Relaxed point defects in ZrCaAg2O4 (P2/c)

Each is one defect in a periodic cell, named by the atoms that it adds and removes. Nearby atoms may have rearranged, and its site needn't be the most stable one. Unless it was free, the lattice is the bulk crystal's, which may come from another functional.

Ag in place of one O atom (Ag17Ca8O31Zr8, charge -3), loosely relaxed in r2SCAN:
64
Lattice="4.8159 -6.8446 5.5319 4.8159 6.8446 5.5319 -3.4764 0 11.0556" pbc="T T T"
O -0.023 0.744 3.446
Ag 1.917 1.704 4.143
Ag 1.967 -2.359 4.187
O 3.919 -2.381 4.697
O 4.037 4.427 4.692
O 3.911 0.725 4.859
O -0.893 -0.689 6.166
Zr 4.397 -6.027 6.891
Ca 4.61 -2.643 6.89
Zr 4.412 0.81 6.938
Ca 4.301 4.232 6.901
Ag 1.08 2.475 7.058
O 3.17 -4.415 7.307
Ag 0.958 -0.431 7.405
O 3.347 -0.915 7.545
O 3.144 2.303 7.463
Ag 7.236 -2.578 8.663
O 4.705 0.703 9.05
O -1.903 0.808 8.967
O 4.844 4.474 9.166
Ca 3.254 -4.446 9.568
Ag 0.298 -1.922 9.582
Zr 3.011 -0.599 9.563
Ag 0.108 0.984 9.658
Ca 3.649 2.633 9.725
Zr 3.546 5.971 9.653
O 2.496 -2.454 10.083
Ag 6.513 -0.046 10.129
O 2.254 4.449 10.164
O 8.642 0.617 10.384
O 2.094 1.127 10.418
Ag 5.398 -2.605 10.457
O 3.642 -0.545 11.583
O -2.581 -0.76 11.74
O 3.9 -4.54 11.811
O 3.984 2.444 12.038
Ag -0.601 2.347 12.241
Zr 2.668 -5.991 12.43
Ca 2.823 -2.536 12.408
Ag -0.619 -0.767 12.355
Zr 2.629 0.95 12.448
Ag 5.984 2.407 12.413
Ca 2.677 4.3 12.447
O 1.369 -4.398 12.78
Ag 5.864 -1.431 12.794
O 1.33 2.484 12.965
O 1.292 -0.7 13.107
O 7.972 -0.702 13.146
O 3.045 0.716 14.52
O 2.956 -2.418 14.746
O 3.039 4.454 14.714
Ca 1.544 -4.29 15.094
Ag 5.007 0.588 15.121
Ag 5.019 -2.573 15.196
Zr 1.673 -0.857 15.164
Zr 1.736 5.939 15.209
Ca 1.806 2.584 15.25
O 6.916 0.633 15.873
O 2.289 -0.703 17.183
O 2.214 -4.574 17.273
O 2.216 2.372 17.532
Ag 4.252 -0.682 17.789
Ag 4.209 2.453 17.871
O 6.132 -0.737 18.63

Ag in place of one O atom (Ag17Ca8O31Zr8, charge +2, atomic moments summing to 0.6 μB), loosely relaxed in r2SCAN:
64
Lattice="4.8159 -6.8446 5.5319 4.8159 6.8446 5.5319 -3.4764 0 11.0556" pbc="T T T"
O -0.024 0.737 3.479
Ag 1.956 -2.352 4.12
Ag 1.959 0.804 4.164
O 3.93 -2.385 4.628
O 4.008 4.434 4.652
O 3.938 0.739 4.868
O -0.87 -0.73 6.246
O 5.655 2.383 6.515
Ca 4.324 -2.6 6.835
Zr 4.376 -5.991 6.926
Ag 1.097 -0.838 6.923
Zr 4.404 0.855 6.918
Ca 4.275 4.254 6.914
Ag 1.082 2.237 6.983
O 3.085 -4.436 7.392
O 3.062 2.302 7.466
O 3.078 -0.797 7.625
Ag 7.221 -2.576 8.741
O 4.791 0.619 9.042
O -1.771 0.748 9.007
O 4.792 4.472 9.173
Ag 0.327 -2.377 9.583
Ca 3.317 -4.407 9.656
Zr 3.237 -0.629 9.686
Ag 6.764 0.473 9.716
Ag 0.155 0.828 9.7
Ca 3.587 2.628 9.722
Zr 3.512 5.955 9.702
O 2.36 -2.395 10.096
O 2.218 4.444 10.162
O 8.728 0.679 10.397
O 2.105 0.845 10.396
Ag 5.589 -2.494 10.764
O 3.915 -0.67 11.712
O -2.619 -0.741 11.799
O 3.94 -4.463 11.919
O 3.915 2.412 12.009
Ca 2.64 -2.578 12.443
Ag -0.648 2.311 12.358
Zr 2.636 -5.989 12.479
Ag -0.658 -0.769 12.489
Zr 2.629 0.929 12.538
Ag 5.904 2.491 12.478
Ca 2.589 4.281 12.459
Ag 5.834 -0.487 12.613
O 1.36 -4.445 12.885
O 1.307 2.394 12.977
O 1.329 -0.709 13.117
O 7.829 -0.687 13.169
O 3.075 0.729 14.551
O 3.041 -2.383 14.724
O 3.127 4.489 14.727
Ca 1.705 -4.273 15.179
Ag 5.035 -2.418 15.219
Zr 1.737 -0.884 15.195
Ag 5.019 0.719 15.259
Ca 1.85 2.604 15.279
Zr 1.794 5.955 15.258
O 6.965 0.671 15.944
O 2.203 -0.753 17.279
O 2.173 -4.462 17.466
Ag 4.197 -0.646 17.866
Ag 4.178 2.424 17.993
O 6.117 -0.705 18.685

Ag in place of one O atom (Ag17Ca8O31Zr8, charge -2, atomic moments summing to 0.7 μB), loosely relaxed in r2SCAN:
64
Lattice="4.8159 -6.8446 5.5319 4.8159 6.8446 5.5319 -3.4764 0 11.0556" pbc="T T T"
O -0.144 0.68 3.411
Ag 1.872 1.762 3.961
Ag 1.909 -2.389 4.284
O 3.895 -2.399 4.738
O 3.865 0.713 4.842
O -0.817 -0.698 6.217
Ag 1.073 2.372 6.842
Zr 4.294 -5.995 6.876
Zr 4.3 0.86 6.888
Ca 4.395 4.255 6.945
Ca 4.615 -2.623 6.958
Ag 1.15 -0.864 6.965
O 3.104 -4.374 7.397
O 3.04 2.408 7.386
O 3.157 -0.869 7.658
O -1.736 0.808 9.007
O 4.656 0.848 8.978
O 4.767 4.444 9.245
Ag 0.349 -2.359 9.575
Ag 6.683 -0.152 9.646
Ca 3.351 -4.373 9.663
Ag 0.202 0.864 9.705
Ca 3.419 2.642 9.671
Zr 3.496 5.979 9.658
Zr 3.479 -0.663 9.75
O 2.35 -2.362 10.098
O 2.142 4.494 10.183
Ag 5.625 -2.59 10.28
O 8.697 0.638 10.335
O 2.158 0.796 10.407
O -2.599 -0.702 11.814
O 3.79 -0.657 11.862
O 3.872 -4.447 11.98
O 3.953 2.415 11.951
Ag -0.622 2.297 12.171
Ca 2.618 -2.556 12.446
Ag 5.876 -0.755 12.378
Ag 5.939 2.481 12.412
Zr 2.655 -5.99 12.474
Ag -0.667 -0.662 12.486
Zr 2.644 0.935 12.538
Ca 2.667 4.296 12.457
O 1.313 -4.459 12.843
O 1.398 2.443 12.928
O 7.837 -0.796 13.134
O 1.276 -0.682 13.138
O 3.042 0.727 14.578
O 2.948 -2.393 14.734
O 3.159 4.473 14.717
Ca 1.592 -4.286 15.139
Zr 1.626 -0.851 15.226
Ag 5.002 0.688 15.241
Ca 1.745 2.589 15.241
Ag 4.934 -2.435 15.3
Zr 1.803 5.975 15.258
O 0.658 4.469 15.803
O 6.955 0.684 15.933
O 2.161 -0.673 17.233
O 2.095 -4.575 17.307
O 2.162 2.346 17.515
Ag 4.243 -0.646 17.8
Ag 4.151 2.359 17.911
O 6.238 -0.705 18.699
Ag 4.022 -2.615 19.586

Ag in place of one O atom (Ag17Ca8O31Zr8, charge -4, atomic moments summing to 0.7 μB), loosely relaxed in r2SCAN:
64
Lattice="4.8159 -6.8446 5.5319 4.8159 6.8446 5.5319 -3.4764 0 11.0556" pbc="T T T"
O -0.036 0.759 3.423
Ag 1.95 1.637 4.096
Ag 1.915 -2.308 4.2
O 4.009 4.445 4.644
O 3.858 -2.364 4.72
O 3.88 0.723 4.879
O -0.854 -0.665 6.144
Zr 4.399 -6.026 6.869
Ca 4.675 -2.637 6.869
Ca 4.266 4.236 6.856
Zr 4.444 0.826 6.954
O 3.202 -4.379 7.276
Ag 1.021 -0.269 7.403
O 3.195 2.298 7.407
Ag 0.975 2.691 7.493
O 3.404 -0.926 7.578
Ag 7.147 -2.64 8.665
O -1.947 0.82 8.958
O 4.738 0.744 9.058
O 4.817 4.479 9.104
Ca 3.193 -4.421 9.534
Ag 0.315 -1.842 9.505
Zr 3.118 -0.622 9.598
Zr 3.524 5.977 9.648
Ag 0.116 1.054 9.662
Ca 3.604 2.641 9.687
O 2.438 -2.427 10.116
Ag 6.487 -0.245 10.166
O 2.287 4.469 10.229
O 8.616 0.604 10.376
O 2.164 1.045 10.458
Ag 5.452 -2.787 10.62
O 3.855 -4.541 11.693
O -2.594 -0.769 11.732
O 3.757 -0.585 11.651
O 4.038 2.438 12.005
Ag -0.57 2.382 12.229
Ag 6.032 2.415 12.347
Zr 2.706 -5.973 12.418
Ca 2.806 -2.567 12.431
Ag -0.628 -0.727 12.35
Zr 2.703 0.937 12.461
Ca 2.752 4.304 12.459
O 1.359 -4.399 12.776
Ag 5.784 -1.397 12.869
O 1.405 2.471 12.923
O 1.301 -0.697 13.076
O 7.92 -0.677 13.128
O 3.027 0.718 14.544
O 3.053 4.456 14.742
O 2.85 -2.431 14.768
Ca 1.46 -4.298 15.086
Ag 4.981 0.536 15.148
Zr 1.632 -0.859 15.152
Ca 1.754 2.589 15.208
Zr 1.724 5.951 15.174
Ag 4.981 -2.651 15.256
O 6.898 0.629 15.859
O 2.223 -4.597 17.233
O 2.312 -0.694 17.15
O 2.232 2.397 17.463
Ag 4.279 -0.766 17.756
Ag 4.218 2.428 17.806
O 6.16 -0.768 18.599

Ag in place of one Zr atom (Ag17Ca8O32Zr7, charge -3), relaxed in r2SCAN:
64
Lattice="4.8159 -6.8446 5.5319 4.8159 6.8446 5.5319 -3.4764 0 11.0556" pbc="T T T"
O 0.02 0.665 3.819
Ag 1.965 -2.415 4.161
Ag 1.988 0.743 4.269
O 3.957 -2.347 4.6
O 3.962 4.416 4.622
O 3.98 0.739 4.834
O -0.897 -0.765 6.276
Ag 4.371 -5.89 6.912
Ca 4.374 -2.594 6.912
Ag 1.079 -0.802 6.912
Zr 4.383 0.889 6.913
Ag 1.104 2.404 6.89
Ca 4.381 4.338 6.911
O 3.094 2.399 7.37
O 2.917 -4.125 7.534
O 3.051 -0.685 7.592
O -1.712 0.715 8.969
O 4.786 0.734 8.992
O 4.801 -2.347 9.224
O 4.801 4.412 9.2
Ag 6.78 0.741 9.544
Ca 3.548 -4.302 9.639
Ag 0.229 -2.438 9.629
Zr 3.521 5.983 9.64
Ag 6.797 -2.418 9.658
Zr 3.473 -0.888 9.658
Ag 0.225 0.74 9.682
Ca 3.482 2.589 9.659
O 2.205 -2.376 10.189
O 2.215 4.406 10.216
O 2.184 0.728 10.365
O -2.436 -0.944 11.619
O 3.93 -0.732 11.732
O 3.907 2.353 11.917
O 3.928 -4.457 11.98
Zr 2.644 -6.005 12.44
Ca 2.643 -2.6 12.439
Ag -0.574 -0.809 12.402
Zr 2.644 0.865 12.44
Ag -0.574 2.543 12.401
Ca 2.635 4.246 12.436
Ag 5.854 -0.815 12.478
Ag 5.851 2.552 12.492
O 1.364 -4.453 12.897
O 1.374 2.349 12.963
O 1.353 -0.729 13.144
O 7.714 -0.956 13.258
O 3.105 0.722 14.516
O 3.076 -2.38 14.691
O 3.066 4.405 14.654
Ca 1.744 -4.304 15.243
Zr 1.809 -0.89 15.219
Ag 5.068 0.747 15.187
Ca 1.806 2.588 15.219
Zr 1.762 5.985 15.234
Ag 5.051 -2.432 15.251
O 7.004 0.72 15.91
O 2.229 -0.693 17.285
O 2.363 -4.119 17.352
O 2.197 2.394 17.506
Ag 4.199 -0.797 17.969
Ag 4.188 2.405 17.982
O 6.177 -0.758 18.597
O 5.27 0.671 21.054

Ca in place of one O atom (Ag16Ca9O31Zr8, charge +2), loosely relaxed in r2SCAN:
64
Lattice="4.8159 -6.8446 5.5319 4.8159 6.8446 5.5319 -3.4764 0 11.0556" pbc="T T T"
Ag 1.332 1.479 3.609
O 3.793 -2.29 4.607
O 3.893 4.506 4.654
O 3.817 0.602 4.867
Ca 2.037 -0.894 5.089
O -0.789 -0.707 6.188
Zr 4.391 -5.93 6.73
Ag 1.157 2.435 6.749
Ca 4.513 -2.576 6.925
Zr 4.392 0.904 6.864
Ca 4.464 4.32 6.925
O 3.152 -4.443 7.369
O 3.133 2.44 7.362
O 2.989 -0.725 7.454
Ag 0.785 -0.667 7.703
O 4.785 0.708 8.948
O -1.75 0.753 8.968
O 4.717 -2.351 9.202
Ag 6.85 3.372 9.208
O 4.974 4.607 9.313
Zr 3.437 -0.836 9.626
Ag 6.732 0.599 9.64
Ca 3.35 -4.184 9.653
Ca 3.539 2.575 9.657
Zr 3.434 5.905 9.705
Ag 6.703 -2.461 9.755
Ag 0.124 -2.448 9.799
Ag 0.147 0.913 9.845
O 2.225 4.417 10.141
O 2.125 -2.321 10.153
O 8.7 0.747 10.283
O 2.179 0.781 10.349
O -2.592 -0.679 11.661
O 3.977 -0.698 11.69
O 3.942 -4.427 11.914
O 3.986 2.381 11.935
Ag -0.62 2.435 12.317
Zr 2.706 -5.951 12.412
Ca 2.671 -2.541 12.419
Ag 5.972 -0.682 12.442
Ag -0.633 -0.645 12.41
Zr 2.672 0.883 12.429
Ag 5.977 2.36 12.386
Ca 2.698 4.241 12.446
O 1.357 -4.457 12.801
O 1.363 2.403 12.854
O 1.337 -0.695 13.113
O 8.008 -0.609 13.189
O 3.06 0.753 14.526
O 3.03 -2.388 14.711
O 2.991 4.399 14.729
Ca 1.707 -4.217 15.084
Ca 1.586 2.563 15.149
Zr 1.745 5.948 15.132
Ag 5.019 -2.419 15.219
Zr 1.784 -0.841 15.185
Ag 5.055 0.735 15.18
O 7.055 0.712 15.843
O 2.203 -4.436 17.309
O 2.253 -0.709 17.262
O 2.206 2.405 17.411
Ag 4.213 2.362 17.785
Ag 4.228 -0.759 17.906
O 6.189 -0.728 18.598

Ca in place of one O atom (Ag16Ca9O31Zr8, charge +4), loosely relaxed in r2SCAN:
64
Lattice="4.8159 -6.8446 5.5319 4.8159 6.8446 5.5319 -3.4764 0 11.0556" pbc="T T T"
O -0.108 0.715 3.43
Ag 1.883 0.729 4.121
Ag 1.93 -2.379 4.308
O 3.921 -2.389 4.619
O 3.858 0.718 4.832
O 3.922 4.438 4.919
O -0.929 -0.777 6.206
Ca 2.159 4.294 6.273
Ca 4.269 -2.584 6.807
Zr 4.306 -5.964 6.89
Ag 1.031 -0.995 6.889
Zr 4.315 0.836 6.864
Ag 1.016 1.821 7.08
Ca 5.117 4.272 7.073
O 3.073 2.47 7.336
O 3.024 -4.422 7.374
O 3.007 -0.777 7.59
Ag 7.524 -2.55 8.648
O 4.725 0.6 8.994
O -1.829 0.718 8.996
O 4.798 4.475 9.271
Ca 3.244 -4.416 9.648
Ag 0.248 -2.396 9.586
Zr 3.138 -0.594 9.681
Ag 6.697 0.611 9.659
Ag 0.08 0.83 9.718
Ca 3.533 2.636 9.675
Zr 3.43 5.939 9.66
O 2.32 -2.386 10.053
O 2.157 4.424 10.097
O 8.643 0.675 10.372
O 2.03 0.897 10.376
O 3.888 -0.622 11.633
O -2.538 -0.587 11.729
O 3.945 -4.52 11.87
O 3.868 2.443 11.976
Ag -0.711 2.32 12.33
Ca 2.69 -2.578 12.4
Ag -0.578 -0.621 12.386
Ag 5.857 2.658 12.42
Ca 2.522 4.275 12.426
Zr 2.639 -6 12.45
Zr 2.606 0.944 12.517
Ag 5.73 -0.095 12.637
O 1.397 -4.439 12.85
O 1.233 2.391 12.969
O 7.801 -0.815 13.053
O 1.35 -0.716 13.086
O 3.038 0.749 14.537
O 3.011 -2.39 14.693
O 3.01 4.474 14.756
Ca 1.678 -4.266 15.148
Ag 4.987 -2.438 15.179
Zr 1.726 -0.891 15.162
Zr 1.737 5.99 15.224
Ag 4.96 0.731 15.285
Ca 1.768 2.572 15.265
O 6.918 0.643 15.92
O 2.147 -0.754 17.262
O 2.114 -4.439 17.469
O 2.261 2.22 17.515
Ag 4.139 -0.636 17.82
Ag 4.253 2.289 17.911
O 6.038 -0.726 18.688

Ca in place of one O atom (Ag16Ca9O31Zr8, charge +3, atomic moments summing to 0.5 μB), loosely relaxed in r2SCAN:
64
Lattice="4.8159 -6.8446 5.5319 4.8159 6.8446 5.5319 -3.4764 0 11.0556" pbc="T T T"
O -0.094 0.694 3.408
Ag 1.89 0.77 4.094
Ag 1.933 -2.373 4.319
O 3.928 -2.387 4.641
O 3.852 0.723 4.822
O 3.93 4.441 4.885
O -0.911 -0.771 6.195
Ca 4.345 -2.588 6.844
Zr 4.32 -5.962 6.871
Ag 1.05 -0.993 6.892
Zr 4.319 0.844 6.858
Ag 1.026 1.834 7.11
Ca 5.084 4.276 7.062
O 3.079 2.488 7.317
O 3.049 -4.416 7.385
O 3.029 -0.781 7.593
Ag 6.973 -2.511 8.829
O -1.824 0.712 8.995
O 4.715 0.662 8.979
O 4.799 4.475 9.275
Ag 0.256 -2.413 9.582
Ag 6.694 0.561 9.637
Zr 3.429 5.947 9.648
Ca 3.364 -4.386 9.661
Zr 3.209 -0.629 9.688
Ag 0.089 0.803 9.727
Ca 3.518 2.636 9.663
O 2.323 -2.398 10.058
O 2.153 4.434 10.103
O 8.642 0.67 10.359
O 2.06 0.849 10.361
Ca 6.965 -2.55 11.746
O -2.54 -0.599 11.715
O 3.907 -0.638 11.657
O 3.95 -4.516 11.913
O 3.894 2.433 11.958
Ca 2.677 -2.582 12.402
Ag -0.583 -0.599 12.382
Ag -0.701 2.391 12.384
Ag 5.882 2.648 12.42
Ca 2.55 4.274 12.428
Zr 2.644 -6.01 12.458
Zr 2.621 0.942 12.515
Ag 5.741 -0.111 12.668
O 1.387 -4.45 12.848
O 1.274 2.394 12.946
O 7.811 -0.833 13.042
O 1.35 -0.71 13.087
O 3.045 0.755 14.54
O 3.006 -2.39 14.692
O 3.021 4.465 14.747
Ca 1.673 -4.275 15.144
Ag 4.979 -2.428 15.193
Zr 1.72 -0.885 15.166
Ca 1.716 2.587 15.236
Zr 1.702 5.955 15.206
Ag 4.973 0.753 15.299
O 6.953 0.678 15.903
O 2.154 -0.723 17.245
O 2.125 -4.466 17.429
O 2.253 2.236 17.489
Ag 4.142 -0.706 17.864
Ag 4.245 2.278 17.89
O 6.064 -0.738 18.671

Ca in place of one O atom (Ag16Ca9O31Zr8, charge +1, atomic moments summing to 0.7 μB), loosely relaxed in r2SCAN:
64
Lattice="4.8159 -6.8446 5.5319 4.8159 6.8446 5.5319 -3.4764 0 11.0556" pbc="T T T"
Ag 1.377 1.51 3.636
O 3.845 -2.233 4.656
O 3.9 4.508 4.664
O 3.808 0.601 4.849
Ca 2.041 -0.929 5.047
O -0.839 -0.713 6.189
Zr 4.441 -5.932 6.749
Ag 1.166 2.437 6.768
Ca 4.525 -2.572 6.925
Zr 4.367 0.91 6.856
Ca 4.491 4.318 6.945
O 3.195 -4.456 7.383
O 2.947 -0.756 7.433
O 3.132 2.462 7.389
Ag 0.758 -0.701 7.667
O 4.733 0.656 8.907
O -1.753 0.767 8.976
O 4.716 -2.343 9.208
Ag 6.776 3.307 9.286
O 4.935 4.695 9.311
Zr 3.411 -0.834 9.6
Ag 6.734 0.581 9.643
Ca 3.369 -4.184 9.654
Ca 3.618 2.579 9.671
Zr 3.375 5.908 9.701
Ag 0.124 -2.472 9.794
Ag 6.704 -2.436 9.767
Ag 0.16 0.919 9.816
O 2.207 4.385 10.143
O 2.121 -2.341 10.155
O 8.754 0.683 10.336
O 2.184 0.791 10.346
O -2.545 -0.709 11.686
O 3.979 -0.691 11.675
O 3.962 -4.431 11.914
O 3.986 2.392 11.952
Ag -0.621 2.423 12.296
Ag 6.03 2.378 12.276
Zr 2.701 -5.937 12.428
Ca 2.693 -2.542 12.418
Ag -0.593 -0.687 12.421
Ag 5.978 -0.658 12.408
Zr 2.688 0.887 12.428
Ca 2.677 4.24 12.448
O 1.375 -4.44 12.77
O 1.356 2.394 12.842
O 1.369 -0.7 13.117
O 7.997 -0.601 13.18
O 3.069 0.778 14.521
O 3.021 -2.415 14.709
O 2.994 4.383 14.724
Ca 1.587 -4.208 15.063
Ca 1.568 2.56 15.136
Ag 5.004 -2.461 15.224
Zr 1.808 -0.843 15.198
Ag 5.043 0.778 15.203
Zr 1.763 5.949 15.153
O 7.038 0.74 15.852
O 2.211 -4.42 17.271
O 2.26 -0.687 17.274
O 2.161 2.389 17.364
Ag 4.182 2.391 17.815
Ag 4.224 -0.715 17.937
O 6.186 -0.721 18.618

Ca in place of one Ag atom (Ag15Ca9O32Zr8, charge +1), relaxed in r2SCAN:
64
Lattice="4.8159 -6.8446 5.5319 4.8159 6.8446 5.5319 -3.4764 0 11.0556" pbc="T T T"
O 0.007 0.727 3.467
Ag 1.942 -2.386 4.123
Ag 1.967 0.747 4.165
O 3.934 -2.374 4.59
O 3.939 4.497 4.59
O 3.939 0.754 4.838
O -0.848 -0.685 6.201
Zr 4.401 -5.959 6.927
Ca 4.22 -2.567 6.88
Ag 1.103 -0.682 6.913
Zr 4.403 0.883 6.918
Ag 1.106 2.414 6.912
Ca 4.378 4.276 6.903
O 3.081 -4.48 7.408
O 3.097 2.394 7.379
O 3.055 -0.679 7.621
O -1.729 0.745 8.987
O 4.852 0.738 8.995
O 4.814 -2.375 9.15
O 4.767 4.469 9.191
Ca 3.525 -4.255 9.689
Ag 0.259 -2.383 9.712
Zr 3.527 -0.856 9.688
Ag 0.244 0.749 9.654
Ag 6.8 0.8 9.714
Ca 3.498 2.589 9.668
Zr 3.49 5.987 9.666
Ag 6.753 -2.415 9.761
O 2.252 -2.372 10.166
O 2.205 4.471 10.208
O 2.202 0.733 10.361
O 8.771 0.749 10.375
O -2.597 -0.715 11.754
O 3.955 -0.712 11.764
O 3.951 2.362 11.945
O 3.931 -4.451 11.975
Zr 2.629 -5.961 12.44
Ag -0.638 -0.765 12.443
Ag 5.919 -0.726 12.447
Zr 2.633 0.886 12.431
Ag -0.628 2.299 12.437
Ag 5.925 2.376 12.437
Ca 2.646 -2.567 12.452
Ca 2.81 4.276 12.478
O 1.35 -4.443 12.929
O 1.36 2.452 12.896
O 1.324 -0.708 13.121
O 7.884 -0.706 13.122
O 3.071 0.74 14.515
O 3.081 -2.345 14.771
O 3.084 4.473 14.769
Ag 5.087 -2.425 15.115
Ca 1.778 -4.243 15.21
Zr 1.728 -0.844 15.202
Ag 5.045 0.801 15.165
Ca 1.774 2.602 15.204
Zr 1.802 6.001 15.204
O 6.989 0.742 15.895
O 2.21 -0.748 17.288
O 2.198 -4.397 17.518
O 2.205 2.398 17.483
Ca 4.188 -1.394 17.944
Ag 4.187 2.436 17.965
O 6.149 -0.743 18.65

Zr in place of one O atom (Ag16Ca8O31Zr9, charge +2), loosely relaxed in r2SCAN:
64
Lattice="4.8159 -6.8446 5.5319 4.8159 6.8446 5.5319 -3.4764 0 11.0556" pbc="T T T"
O -0.336 0.651 3.359
Ag 1.966 -2.138 4.098
Ag 1.91 1.009 4.146
O 3.959 -2.328 4.564
O 4.019 4.615 4.765
O 4.012 0.621 4.94
O -0.906 -0.67 6.195
O 5.59 -4.32 6.424
Ag 1.4 2.657 6.393
Zr 4.406 -5.81 6.845
Ag 1.092 -0.477 6.826
Ca 4.146 -2.495 6.856
Zr 4.396 0.86 6.949
Ca 4.78 4.187 6.986
O 3.313 2.455 7.511
O 2.987 -0.63 7.646
O 3.045 -4.402 7.674
O -1.661 0.805 8.955
O 4.619 -2.49 9.15
O 4.873 0.595 9.067
O 4.74 4.63 9.225
Ag 6.815 -3.209 9.378
Ag 6.905 0.743 9.45
Zr 3.733 -4.256 9.695
Zr 3.487 -0.862 9.715
Ag 0.274 0.875 9.685
Ag 0.265 -2.145 9.841
Ca 3.646 2.573 9.777
Zr 3.324 5.96 9.804
O 2.252 -2.683 10.108
O 8.811 0.83 10.311
O 2.219 0.767 10.363
O 2.231 4.355 10.354
Ag 7.152 -1.286 11.447
O 3.795 -0.814 11.733
O 3.895 -4.419 11.766
O -2.599 -0.57 11.844
Ag 6.136 1.186 12.105
O 4.138 2.252 12.211
Zr 2.621 -5.926 12.459
Ca 2.535 -2.572 12.45
Zr 2.646 0.855 12.477
Ag -0.646 2.482 12.459
Ag -0.639 -0.572 12.577
Ca 2.834 4.21 12.575
O 1.397 2.423 12.874
O 1.337 -4.461 12.956
O 1.331 -0.691 13.213
Ag 5.459 -1.152 13.381
O 3.145 0.764 14.563
O 3.162 -2.381 14.722
Ca 5.116 1.763 14.812
O 3.1 4.443 14.862
Ca 1.811 -4.174 15.191
Ca 1.511 2.575 15.186
Zr 1.847 6.022 15.234
Zr 1.88 -0.831 15.293
Ag 5.02 -2.648 15.571
O 6.977 0.923 15.848
O 2.261 -0.823 17.387
O 2.298 2.295 17.392
Ag 4.202 2.334 18.003
Ag 4.212 -0.932 18.098
O 6.221 -0.734 18.696

Zr in place of one O atom (Ag16Ca8O31Zr9, charge +4), loosely relaxed in r2SCAN:
64
Lattice="4.8159 -6.8446 5.5319 4.8159 6.8446 5.5319 -3.4764 0 11.0556" pbc="T T T"
O 0.097 0.779 3.458
Ag 2.078 -2.441 3.986
Ag 2.056 0.725 4.09
O 3.918 4.469 4.583
O 3.997 0.677 4.837
O -0.767 -0.606 6.229
Ag 1.294 2.138 6.404
Ca 4.249 -2.623 6.697
Zr 4.449 -5.959 6.89
Ag 1.187 -0.754 6.894
Zr 4.448 0.841 6.92
Ca 4.325 4.257 6.892
O 3.113 -4.466 7.387
O 3.116 2.275 7.442
O 3.15 -0.811 7.641
O -1.686 0.702 8.914
O 4.867 0.635 9.018
Ag 0.305 -2.44 9.208
O 4.878 4.462 9.172
Ag 6.891 0.774 9.527
Ca 3.502 -4.345 9.65
Ag 0.246 0.684 9.639
Zr 3.434 -0.753 9.679
Ca 3.617 2.603 9.681
Zr 3.62 5.981 9.656
O 2.297 -2.433 9.849
Ag 6.46 -2.436 10.103
O 2.338 4.471 10.207
O 8.807 0.782 10.327
O 2.232 0.699 10.351
O -2.64 -0.735 11.714
O 3.556 -1.084 11.893
Ag 6.228 -0.421 11.9
Ca 1.423 -2.505 11.976
O 3.976 2.27 11.966
O 3.855 -4.139 12.053
Zr 2.568 -6.047 12.445
Ag -0.623 2.543 12.422
Ag -0.792 -0.484 12.541
Zr 2.547 0.935 12.491
Ag 5.944 2.368 12.468
Ca 2.792 4.272 12.454
O 1.29 -4.518 12.91
Zr 4.485 -2.489 12.864
O 1.364 2.466 12.909
O 7.96 -0.656 13.181
O 1.171 -0.587 13.182
O 3.311 -2.367 14.487
O 3.134 0.703 14.476
O 3.085 4.472 14.718
Ag 5.115 0.748 15.149
Ca 1.912 -4.295 15.153
Zr 1.809 -0.818 15.194
Ca 1.776 2.622 15.218
Zr 1.716 5.931 15.197
O 0.618 -2.421 15.495
Ag 5.109 -2.374 15.691
O 7.068 0.741 15.894
O 2.236 -0.823 17.252
O 2.22 -4.388 17.467
O 2.178 2.37 17.486
Ag 4.177 -0.835 17.984
Ag 4.107 2.19 18.048
O 6.164 -0.745 18.591

Zr in place of one O atom (Ag16Ca8O31Zr9, charge +6), loosely relaxed in r2SCAN:
64
Lattice="4.8159 -6.8446 5.5319 4.8159 6.8446 5.5319 -3.4764 0 11.0556" pbc="T T T"
O 0.026 0.824 3.397
Ag 2.058 -2.364 4.055
Ag 2.025 0.715 4.107
O 4.002 0.691 4.773
O -0.819 -0.669 6.126
Ag 1.214 -0.596 6.648
Zr 4.181 -6.214 6.846
Ca 4.276 -2.455 6.791
Zr 4.494 0.868 6.827
Ag 1.25 2.423 6.772
Ca 4.539 4.193 6.843
O 3.219 2.375 7.345
O 3.299 -4.442 7.459
O 3.084 -0.711 7.544
O -1.649 0.879 8.868
O 4.909 0.579 8.953
O 4.859 -2.608 9.111
Ag 0.499 -1.63 9.087
O 4.883 4.501 9.134
Zr 3.754 -4.275 9.597
Ag 6.905 -2.455 9.55
Zr 3.553 -0.861 9.595
Ag 0.324 1.056 9.592
Ca 3.63 2.546 9.631
Ag 6.84 0.628 9.735
Zr 3.566 5.888 9.66
O 2.307 -2.742 9.99
O 2.286 4.443 10.139
O 2.266 0.647 10.265
O 8.847 0.82 10.349
O 4.075 -4.461 11.636
O 4.021 -0.787 11.611
O -2.506 -0.533 11.762
O 4.069 2.331 11.923
Ag 5.979 -0.911 12.224
Zr 2.719 -5.996 12.375
Ca 2.858 -2.565 12.424
Zr 2.717 0.865 12.396
Ag 6.071 2.352 12.374
Ca 2.758 4.225 12.427
Ag -0.533 -0.6 12.451
O 1.355 -4.424 12.617
O 1.439 2.373 12.82
Ag -0.677 2.349 13.01
O 1.452 -0.766 13.065
O 7.887 -0.841 13.059
O 3.2 0.734 14.473
O 3.143 -2.477 14.711
Ag 5.241 0.094 14.776
O 3.274 4.462 14.798
Ca 1.692 -4.225 14.938
Zr 1.907 -0.869 15.146
Ca 1.78 2.581 15.125
Ag 5.117 -2.624 15.217
Zr 1.978 5.992 15.16
O 0.555 -2.385 15.602
O 0.601 4.58 15.603
O 7.076 0.988 15.701
Ca 5.256 2.704 16.026
O 2.299 -0.777 17.242
O 2.334 2.342 17.372
Ag 4.269 -0.772 17.961
O 6.281 -0.677 18.62
Ag 4.017 2.323 18.654
